Relaxed structures from a DFT study of Ru(EtCp)2 adsorbed on bare Co(0001)

They can include metastable forms and reference structures, such as a clean host or a free molecule. Learned potentials proposed many of the starting structures, and made any amorphous part.

A slab (C14Co112H18Ru, net moment 188.7 μB), relaxed in vdW-DF2 with the first 56 atoms held:
145
Lattice="13.4975 0 0 -6.7487 11.6892 0 0 0 31.065" pbc="T T F"
Co 3.856 0.556 5.177
Co 10.606 0.556 5.177
Co -0.483 1.392 5.177
Co 6.267 1.392 5.177
Co 1.928 2.226 5.177
Co 8.678 2.226 5.177
Co 4.339 3.062 5.177
Co 11.087 3.062 5.177
Co 0 3.897 5.177
Co 6.748 3.897 5.177
Co 2.411 4.731 5.177
Co 9.159 4.731 5.177
Co -1.928 5.566 5.177
Co 4.82 5.566 5.177
Co 0.482 6.402 5.177
Co 7.231 6.402 5.177
Co -3.856 7.236 5.177
Co 2.892 7.236 5.177
Co -1.447 8.071 5.177
Co 5.303 8.071 5.177
Co 0.964 8.906 5.177
Co 7.712 8.906 5.177
Co -3.375 9.741 5.177
Co 3.375 9.741 5.177
Co -0.964 10.576 5.177
Co 5.784 10.576 5.177
Co -5.303 11.411 5.177
Co 1.447 11.411 5.177
Co 5.303 0.279 7.249
Co 12.051 0.279 7.249
Co 0.964 1.113 7.249
Co 7.712 1.113 7.249
Co 3.375 1.948 7.249
Co 10.123 1.948 7.249
Co -0.964 2.783 7.249
Co 5.784 2.783 7.249
Co 1.447 3.618 7.249
Co 8.195 3.618 7.249
Co 3.856 4.453 7.249
Co 10.606 4.453 7.249
Co -0.483 5.288 7.249
Co 6.267 5.288 7.249
Co 1.928 6.123 7.249
Co 8.677 6.123 7.249
Co -2.411 6.957 7.249
Co 4.339 6.957 7.249
Co 0 7.793 7.249
Co 6.748 7.793 7.249
Co -4.339 8.628 7.249
Co 2.411 8.628 7.249
Co -1.928 9.462 7.249
Co 4.82 9.462 7.249
Co 0.483 10.298 7.249
Co 7.231 10.298 7.249
Co -3.856 11.133 7.249
Co 2.892 11.133 7.249
Co 3.867 0.56 9.367
Co 10.615 0.558 9.366
Co -0.474 1.393 9.363
Co 6.278 1.393 9.363
Co 1.94 2.226 9.363
Co 8.688 2.228 9.365
Co 4.348 3.061 9.369
Co 11.097 3.063 9.367
Co 0.008 3.897 9.363
Co 6.76 3.898 9.364
Co 2.422 4.734 9.361
Co 9.169 4.733 9.366
Co -1.919 5.567 9.366
Co 4.831 5.567 9.367
Co 0.491 6.402 9.363
Co 7.241 6.403 9.366
Co -3.846 7.237 9.365
Co 2.903 7.239 9.363
Co -1.436 8.071 9.365
Co 5.313 8.072 9.366
Co 0.975 8.906 9.365
Co 7.723 8.906 9.366
Co -3.364 9.74 9.362
Co 3.385 9.742 9.366
Co -0.954 10.576 9.363
Co 5.794 10.577 9.366
Co -5.294 11.41 9.361
Co 1.457 11.411 9.364
Co 1.446 3.625 11.348
Co 5.319 0.274 11.358
Co 12.059 0.28 11.367
Co 0.965 1.111 11.352
Co 7.726 1.115 11.362
Co 3.38 1.946 11.371
Co 10.132 1.95 11.367
Co -0.957 2.784 11.367
Co 5.802 2.787 11.358
Co 8.207 3.621 11.365
Co 3.867 4.463 11.364
Co 10.614 4.455 11.366
Co -0.476 5.292 11.365
Co 6.279 5.293 11.365
Co 1.934 6.131 11.356
Co 8.687 6.125 11.366
Co -2.402 6.959 11.366
Co 4.348 6.965 11.364
Co 0.009 7.795 11.366
Co 6.758 7.796 11.367
Co -4.33 8.628 11.365
Co 2.42 8.631 11.365
Co -1.919 9.461 11.361
Co 4.83 9.466 11.366
Co 0.494 10.297 11.363
Co 7.239 10.299 11.365
Co -3.85 11.125 11.354
Co 2.902 11.134 11.366
H 5.547 0.242 14.068
H 2.313 1.42 14.236
H 2.052 4.114 14.265
C 3.08 2.124 14.52
C 2.936 3.559 14.542
H -3.457 10.89 14.503
C 5.037 0.418 15.03
C 4.406 1.79 14.984
C 4.178 4.119 14.999
H 4.399 5.169 15.107
C 5.076 3.033 15.271
H -2.156 9.991 15.278
C -2.691 10.944 15.282
H 0.207 1.803 15.527
H 6.094 3.125 15.617
H 5.825 0.415 15.789
H 12.336 0.92 16.22
H -3.194 11.056 16.245
C -0.366 1.634 16.442
Ru 3.277 2.844 16.634
H -0.837 2.58 16.722
H 0.962 0.131 17.27
C 0.54 1.095 17.571
H 0.823 4.084 17.782
C 1.672 2.01 17.982
C 1.648 3.449 18.065
H -0.081 0.895 18.455
C 2.961 1.585 18.47
H 3.287 0.56 18.556
C 2.905 3.9 18.592
C 3.719 2.745 18.843
H 3.183 4.925 18.777
H 4.716 2.748 19.254

The free adsorbate (C14H18Ru), relaxed in rev-vdW-DF2:
33
C14H18Ru
Ru 0.214 1.01 0.071
C 2.144 1.308 -0.901
C 1.75 -0.066 -1.064
C 2.547 -1.262 -0.634
C 1.711 -2.501 -0.32
C 0.519 -0.064 -1.808
C 0.159 1.295 -2.093
C 1.168 2.145 -1.533
H 3.042 1.646 -0.388
H 3.271 -1.507 -1.433
H 3.15 -0.985 0.246
H 0.986 -2.287 0.478
H 2.351 -3.334 0.005
H 1.148 -2.842 -1.201
H -0.039 -0.945 -2.114
H -0.719 1.622 -2.645
H 1.19 3.23 -1.582
C -1.7 1.482 1.014
C -1.367 0.112 1.299
C -2.194 -1.103 0.994
C -3.027 -0.998 -0.283
C -0.132 0.124 2.036
C 0.291 1.483 2.201
C -0.681 2.324 1.568
H -2.578 1.824 0.473
H -1.527 -1.978 0.933
H -2.867 -1.294 1.851
H -2.381 -0.806 -1.151
H -3.757 -0.178 -0.221
H -3.587 -1.926 -0.463
H 0.381 -0.755 2.42
H 1.185 1.817 2.721
H -0.654 3.41 1.52

The free adsorbate (C14H18Ru), relaxed in vdW-DF2:
33
C14H18Ru
Ru 0.217 1.042 0.073
C 2.211 1.298 -0.933
C 1.783 -0.065 -1.119
C 2.559 -1.295 -0.704
C 1.695 -2.523 -0.353
C 0.561 -0.021 -1.882
C 0.242 1.353 -2.156
C 1.266 2.17 -1.57
H 3.106 1.604 -0.413
H 3.243 -1.567 -1.519
H 3.192 -1.038 0.151
H 1.024 -2.301 0.48
H 2.327 -3.368 -0.071
H 1.083 -2.837 -1.202
H -0.009 -0.875 -2.212
H -0.608 1.706 -2.718
H 1.32 3.246 -1.61
C -1.759 1.492 1.055
C -1.406 0.126 1.351
C -2.219 -1.115 1.06
C -3.019 -1.073 -0.258
C -0.178 0.164 2.105
C 0.22 1.534 2.268
C -0.76 2.356 1.618
H -2.634 1.815 0.514
H -1.549 -1.98 1.053
H -2.918 -1.277 1.893
H -2.35 -0.945 -1.111
H -3.734 -0.248 -0.264
H -3.581 -2 -0.393
H 0.339 -0.697 2.499
H 1.092 1.883 2.798
H -0.755 3.433 1.571
